Relaxed surfaces of NbGe2 (P6222)

Miller indices refer to the conventional cell with roughly a = 5.0 Å, c = 6.8 Å. A slab's termination, or an adsorbate's site, needn't be the most stable one. Unless it was free, the lattice is the bulk crystal's, which may come from another functional.

A (10-11) slab (12 Ge and 6 Nb atoms), relaxed in RPBE:
18
Lattice="5.0367 0 0 2.5184 8.1349 0 0 0 22.161" pbc="T T F"
Ge 1.388 1.908 7.515
Ge 5.09 7.475 8.018
Ge 3.509 4.423 8.512
Nb 3.897 1.809 8.67
Nb 2.536 6.796 9.271
Ge 1.311 0.917 9.873
Nb 1.224 3.656 9.981
Ge 5.018 5.95 10.347
Ge 3.726 0.143 11.076
Ge 3.726 2.907 11.085
Ge 2.499 5.235 11.814
Nb 3.743 7.529 12.18
Ge 1.311 2.134 12.288
Nb 5.054 4.389 12.89
Nb 3.897 1.241 13.491
Ge 6.027 6.763 13.649
Ge 2.572 3.711 14.143
Ge 1.388 1.143 14.646

A (10-11) slab with CO added as an adsorbate (1 C, 12 Ge, 6 Nb and 1 O atoms), relaxed in RPBE with the first 10 atoms held:
20
Lattice="5.0367 0 0 2.5184 8.1349 0 0 0 22.161" pbc="T T F"
Ge 1.388 1.908 6.265
Ge 5.09 7.475 6.768
Ge 3.509 4.423 7.262
Nb 3.897 1.809 7.42
Nb 2.536 6.796 8.021
Ge 1.311 0.917 8.623
Nb 1.224 3.656 8.731
Ge 5.018 5.95 9.097
Ge 3.726 0.143 9.826
Ge 3.726 2.907 9.835
Ge 2.478 5.225 10.574
Nb 3.722 7.523 10.909
Ge 1.252 2.144 11.019
Nb 5.049 4.423 11.854
Nb 3.822 1.229 12.239
Ge 6.055 6.796 12.346
Ge 2.52 3.59 12.888
Ge 1.29 1.075 13.357
C 4.871 4.782 13.936
O 4.792 4.988 15.083

A (10-11) slab with CO added as an adsorbate (1 C, 12 Ge, 6 Nb and 1 O atoms), relaxed in RPBE with the first 10 atoms held:
20
Lattice="5.0367 0 0 2.5184 8.1349 0 0 0 22.161" pbc="T T F"
Ge 1.388 1.908 6.265
Ge 5.09 7.475 6.768
Ge 3.509 4.423 7.262
Nb 3.897 1.809 7.42
Nb 2.536 6.796 8.021
Ge 1.311 0.917 8.623
Nb 1.224 3.656 8.731
Ge 5.018 5.95 9.097
Ge 3.726 0.143 9.826
Ge 3.726 2.907 9.835
Ge 2.491 5.267 10.495
Nb 3.754 7.552 10.923
Ge 1.326 2.206 11.103
Nb 5.03 4.463 11.623
Nb 3.869 1.265 12.398
Ge 6.026 6.785 12.39
Ge 2.529 4.013 12.872
Ge 1.376 0.927 13.329
C 3.929 1.918 14.432
O 3.963 2.201 15.561
